Relaxed surfaces of BaY2NiO5 (Immm)

Miller indices refer to the conventional cell with roughly a = 3.8 Å, b = 5.8 Å, c = 11.3 Å. A slab's termination, or an adsorbate's site, needn't be the most stable one. Unless it was free, the lattice is the bulk crystal's, which may come from another functional.

A (010) slab (8 Ba, 8 Ni, 40 O and 16 Y atoms), relaxed in r2SCAN+U:
72
Lattice="7.5442 0 0 3.7721 11.3465 0 0 0 27.2112" pbc="T T F"
O 3.772 2.476 8.412
O 7.544 2.476 8.412
O 3.772 8.87 8.412
O 7.544 8.87 8.412
O 1.886 5.673 9.103
O 5.658 5.673 9.103
Y 1.886 3.258 9.187
Y 5.658 3.258 9.187
Y 5.658 8.089 9.187
Y 9.43 8.089 9.187
Ba 0 0 9.323
Ba 3.772 0 9.323
Ni 3.772 5.673 9.606
Ni 7.544 5.673 9.606
O 1.886 1.642 10.711
O 5.658 1.642 10.711
O 5.658 9.704 10.711
O 9.43 9.704 10.711
O 3.772 4.106 10.787
O 7.544 4.106 10.787
O 3.772 7.241 10.787
O 7.544 7.241 10.787
Ni 1.886 0 12.105
Ni 5.658 0 12.104
Y 3.772 2.323 12.142
Y 7.544 2.323 12.142
Y 3.772 9.024 12.142
Y 7.544 9.024 12.142
O 0 0 12.154
O 3.772 0 12.154
Ba 1.886 5.673 12.258
Ba 5.658 5.673 12.258
O 1.886 1.735 13.468
O 5.658 1.735 13.468
O 5.658 9.611 13.468
O 9.43 9.611 13.468
O 3.772 3.938 13.744
O 7.544 3.938 13.744
O 3.772 7.408 13.744
O 7.544 7.408 13.744
Ba 0 0 14.953
Ba 3.772 0 14.953
Y 1.886 3.35 15.069
Y 5.658 3.35 15.069
O 1.886 5.673 15.057
Ni 3.772 5.673 15.107
O 5.658 5.673 15.057
Ni 7.544 5.673 15.107
Y 5.658 7.996 15.069
Y 9.43 7.996 15.069
O 1.886 1.567 16.424
O 5.658 1.567 16.424
O 5.658 9.779 16.424
O 9.43 9.779 16.424
O 3.772 4.031 16.5
O 7.544 4.031 16.5
O 3.772 7.315 16.5
O 7.544 7.315 16.5
Ni 1.886 0 17.606
Ni 5.658 0 17.606
Ba 1.886 5.673 17.888
Ba 5.658 5.673 17.888
Y 3.772 2.416 18.024
Y 7.544 2.416 18.024
Y 3.772 8.931 18.024
Y 7.544 8.931 18.024
O 0 0 18.109
O 3.772 0 18.109
O 1.886 3.197 18.799
O 5.658 3.197 18.799
O 5.658 8.149 18.799
O 9.43 8.149 18.799

A (011) slab (4 Ba, 4 Ni, 20 O and 8 Y atoms), relaxed in r2SCAN+U:
36
Lattice="6.6363 0 0 -2.1441 7.2331 0 0 0 26.0734" pbc="T T F"
Ba 5.184 3.612 8.116
O 3.775 1.279 8.514
O 2.675 4.639 8.547
Y 1.405 6.398 9.326
Y 2.29 2.643 9.558
O -0.605 5.555 9.819
O 0.179 2.165 9.853
Ni 4.883 1.458 10.43
O 4.324 3.265 10.475
Ni 3.686 5.036 10.531
O 3.152 6.845 10.576
O 2.763 0.872 11.029
O 1.836 4.342 11.185
Y 0.696 0.194 11.483
Y -0.311 3.858 11.514
O 5.793 1.72 12.414
O 4.739 5.338 12.364
Ba 1.935 6.516 13.008
Ba 3.121 2.851 13.066
O 1.407 0.414 13.659
O 0.316 4.029 13.71
Y -0.133 1.94 14.59
Y -1.27 5.509 14.56
O 3.22 5.025 14.888
O 4.436 1.262 15.045
O 1.904 2.523 15.497
Ni 1.369 4.331 15.543
Ni 2.316 0.676 15.643
O 0.732 6.102 15.599
O -1.76 7.202 16.221
O -0.976 3.812 16.254
Y 2.765 6.724 16.515
Y 3.65 2.97 16.748
O 2.38 4.728 17.526
O 3.425 0.855 17.56
Ba -0.128 5.755 17.957

A (013) slab (8 Ba, 8 Ni, 40 O and 16 Y atoms), relaxed in r2SCAN+U with the first 28 atoms held:
72
Lattice="7.5442 0 0 1.886 10.3372 0 0 0 27.7912" pbc="T T F"
Y 1.886 7.782 11.643
Y 5.658 7.782 11.643
Ba 1.886 4.11 11.987
Ba 5.658 4.11 11.987
Y 1.886 0.438 12.331
Y 5.658 0.438 12.331
O 3.772 1.931 12.582
O 7.544 1.931 12.582
O 3.772 8.605 12.912
O 7.544 8.605 12.912
O 1.886 6.518 13.568
Ni 3.772 6.518 13.568
O 5.658 6.518 13.568
Ni 7.544 6.518 13.568
O 3.772 4.431 14.223
O 7.544 4.431 14.223
O 1.886 0.768 14.554
O 5.658 0.768 14.554
Y 3.772 2.26 14.804
Y 7.544 2.26 14.804
Ba 1.886 8.926 15.149
Ba 5.658 8.926 15.149
Y 1.886 5.254 15.493
Y 5.658 5.254 15.493
O 3.772 6.746 15.744
O 7.544 6.746 15.744
O 1.886 3.084 16.074
O 5.658 3.084 16.074
O 1.888 5.03 8.194
O 5.66 5.03 8.194
O 3.769 1.497 8.261
O 7.541 1.497 8.261
Y 1.886 2.918 8.565
Y 5.658 2.918 8.565
Ba 3.767 9.721 8.942
Ba 7.54 9.721 8.942
Y 3.774 5.883 9.143
Y 7.546 5.883 9.143
O 1.886 7.608 9.379
O 5.658 7.608 9.379
O 3.772 3.748 9.888
O 7.544 3.748 9.888
O 1.885 1.677 10.429
Ni 3.771 1.72 10.443
O 5.657 1.677 10.429
Ni 7.543 1.72 10.443
O 1.886 9.974 11.066
O 5.658 9.974 11.066
O 3.772 6.295 11.359
O 7.545 6.295 11.359
Ni 1.886 1.004 16.718
O 3.772 0.98 16.71
Ni 5.658 1.004 16.718
O 7.544 0.98 16.71
O 3.773 9.285 17.3
O 7.545 9.285 17.3
O 1.887 5.537 17.731
O 5.659 5.537 17.731
Y 3.771 7.125 17.957
Y 7.543 7.125 17.957
Ba 3.771 3.365 18.347
Ba 7.543 3.365 18.347
Y 1.885 10.117 18.583
Y 5.657 10.117 18.583
O 1.886 1.191 18.892
O 5.658 1.191 18.892
O 1.886 7.943 19.056
O 5.658 7.943 19.056
Ni 1.886 6.039 19.746
Ni 5.659 6.039 19.746
O 3.773 5.633 19.814
O 7.545 5.633 19.814

A (110) slab (8 Ba, 8 Ni, 40 O and 16 Y atoms), relaxed in r2SCAN+U with the first 24 atoms held:
72
Lattice="6.6363 0 0 -0.5088 11.7734 0 0 0 28.4231" pbc="T T F"
Y 3.417 0.865 12.634
O 5.386 2.06 12.634
Y 0.719 3.255 12.634
Y -0.155 6.752 12.634
O 1.814 7.947 12.634
Y 3.782 9.142 12.634
O 1.335 1.065 13.453
O 1.503 5.194 13.453
O 4.398 6.952 13.453
O 4.567 11.081 13.453
Ni 5.922 1.177 14.212
Ba 4.136 4.12 14.212
Ni 2.35 7.064 14.212
Ba 0.563 10.007 14.212
O 3.873 1.289 14.97
O 0.132 3.046 14.97
O 0.301 7.176 14.97
O 3.196 8.933 14.97
O 6.458 0.294 15.789
Y 1.791 1.488 15.789
Y 0.917 4.986 15.789
O 2.886 6.18 15.789
Y 4.854 7.375 15.789
Y 3.98 10.872 15.789
Ba 5.653 1.807 8.201
Ni 0.072 11 8.178
O 1.782 0.611 8.483
O 4.915 10.714 8.581
O 1.407 4.399 8.797
O 4.847 6.662 8.808
O 4.386 3.634 9.193
O 0.863 9.674 9.229
Y 6.169 5.125 9.526
Y 5.494 8.49 9.549
Y 2.825 10.833 9.544
Y 2.309 2.613 9.558
O 4.097 0.982 10.308
O 0.227 2.419 10.392
Ba 2.914 6.024 10.367
O 0.463 6.999 10.401
O 3.43 8.821 10.379
Ni 4.869 2.904 10.99
Ni 1.308 8.824 10.998
Ba -0.494 11.732 11.293
O 2.802 2.987 11.744
O 5.758 4.737 11.733
O 5.919 8.987 11.813
O 2.097 10.721 11.757
O 2.606 3.408 16.6
O 5.463 5.198 16.617
O 1.856 11.093 16.632
O 5.64 9.378 16.683
Ba 5.177 2.491 17.201
Ba 1.662 8.08 17.305
Ni 3.438 5.395 17.463
Ni -0.24 11.243 17.492
O 1.343 5.473 17.98
O 4.195 7.283 17.979
O 1.077 1.341 18.075
O 4.393 11.4 18.078
Y 2.254 11.578 18.828
Y 2.14 3.301 18.904
Y 4.912 9.127 18.864
O 4.075 4.4 19.002
Y 5.977 5.532 18.976
O 0.172 10.542 19.418
O 3.449 1.614 19.728
O -0.136 7.713 19.68
O 2.833 9.526 19.673
O 0.161 3.607 19.79
Ni 1.115 8.994 20.15
Ba 5.917 1.314 20.258

A (013) slab (16 Ba, 16 Ni, 80 O and 32 Y atoms), relaxed in r2SCAN+U:
144
Lattice="7.5442 0 0 3.7721 20.6744 0 0 0 28.4467" pbc="T T F"
O 3.772 18.441 8.02
O 7.544 18.441 8.021
Ni 5.658 18.035 8.086
Ni 9.43 18.034 8.085
O 3.772 5.702 8.808
O 7.544 5.701 8.807
O 5.658 16.134 8.751
O 9.43 16.133 8.751
O 1.886 2.158 8.927
O 5.658 2.158 8.927
O 3.772 12.592 8.905
O 7.544 12.592 8.905
Y 3.772 3.584 9.224
Y 7.544 3.583 9.224
Y 5.659 13.988 9.226
Y 9.431 13.988 9.226
Ba 3.773 0.043 9.477
Ba 7.544 0.043 9.477
Ba 5.659 10.444 9.563
Ba 9.432 10.444 9.563
Y 1.886 6.557 9.711
Y 5.659 6.557 9.711
O 3.769 8.341 9.928
O 7.541 8.34 9.928
Y 3.772 16.959 9.883
Y 7.544 16.959 9.883
O 5.659 18.492 10.116
O 9.431 18.492 10.116
O 1.887 4.44 10.511
O 5.659 4.44 10.511
O 3.772 14.807 10.54
O 7.544 14.808 10.54
Ni 1.887 2.371 11.09
O 3.773 2.403 11.115
Ni 5.659 2.371 11.09
O 7.545 2.403 11.115
O 5.658 12.747 11.083
O 9.43 12.747 11.083
Ni 3.772 12.779 11.1
Ni 7.544 12.779 11.1
O 1.887 0.294 11.71
O 5.659 0.294 11.71
O 3.773 10.693 11.68
O 7.545 10.693 11.679
O 1.885 7.02 11.914
O 5.658 7.02 11.914
O 3.772 17.315 12.114
O 7.544 17.315 12.114
Y 3.77 8.476 12.169
Y 7.542 8.477 12.168
Y 5.659 18.819 12.344
Y 9.431 18.819 12.344
Ba 3.774 4.818 12.595
Ba 7.547 4.818 12.595
Ba 5.659 15.187 12.715
Ba 9.43 15.187 12.714
Y 3.772 1.133 13.014
Y 7.544 1.133 13.014
Y 5.658 11.48 12.998
Y 9.43 11.48 12.998
O 1.886 2.597 13.242
O 5.658 2.597 13.242
O 3.772 12.965 13.252
O 7.545 12.965 13.252
O 1.887 9.306 13.498
O 5.659 9.306 13.498
O 3.772 19.637 13.603
O 7.544 19.637 13.603
O 3.772 7.213 14.137
Ni 5.658 7.233 14.15
O 7.544 7.213 14.137
Ni 1.886 7.233 14.15
Ni 3.772 17.551 14.296
O 5.658 17.571 14.31
Ni 7.544 17.552 14.297
O 9.43 17.571 14.31
O 1.886 5.147 14.844
O 5.658 5.147 14.844
O 3.772 15.478 14.949
O 7.544 15.478 14.949
O 3.772 1.513 15.204
O 7.544 1.513 15.204
O 5.658 11.82 15.195
O 9.43 11.82 15.195
Y 1.886 2.977 15.433
Y 5.658 2.977 15.433
Y 3.772 13.305 15.449
Y 7.544 13.305 15.449
Ba 3.773 9.598 15.732
Ba 7.544 9.598 15.732
Ba 5.655 19.967 15.852
Ba 9.428 19.967 15.852
Y 3.772 5.966 16.103
Y 7.544 5.966 16.103
O 1.886 7.47 16.333
O 5.658 7.469 16.333
Y 5.66 16.308 16.278
Y 9.432 16.308 16.278
O 3.773 17.765 16.533
O 7.545 17.765 16.533
O 3.771 3.816 16.737
O 7.543 3.816 16.737
O 5.658 14.092 16.767
O 9.43 14.092 16.767
O 1.885 1.707 17.332
O 5.658 1.707 17.332
Ni 5.658 12.006 17.347
Ni 9.43 12.005 17.346
Ni 3.771 1.739 17.356
Ni 7.544 1.739 17.357
O 3.772 12.037 17.364
O 7.544 12.037 17.364
O 1.887 9.977 17.907
O 5.659 9.977 17.906
O 3.771 20.344 17.936
O 7.543 20.344 17.936
O 3.772 6.292 18.331
O 7.544 6.292 18.331
O 5.661 16.444 18.518
O 9.433 16.444 18.518
Y 1.886 7.825 18.563
Y 5.658 7.825 18.563
Y 3.772 18.228 18.735
Y 7.543 18.228 18.735
Ba 3.77 14.34 18.883
Ba 7.543 14.34 18.883
Ba 1.886 4.067 18.97
Ba 5.657 4.067 18.97
Y 1.886 0.527 19.223
Y 5.658 0.526 19.223
Y 3.772 10.797 19.22
Y 7.544 10.797 19.22
O 3.772 1.952 19.52
O 7.544 1.952 19.52
O 5.659 12.192 19.541
O 9.431 12.193 19.541
O 5.658 19.083 19.639
O 9.43 19.083 19.639
O 3.772 8.651 19.695
O 7.544 8.651 19.695
O 1.886 6.343 20.426
O 5.658 6.343 20.426
Ni 7.544 6.75 20.361
Ni 3.772 6.75 20.361
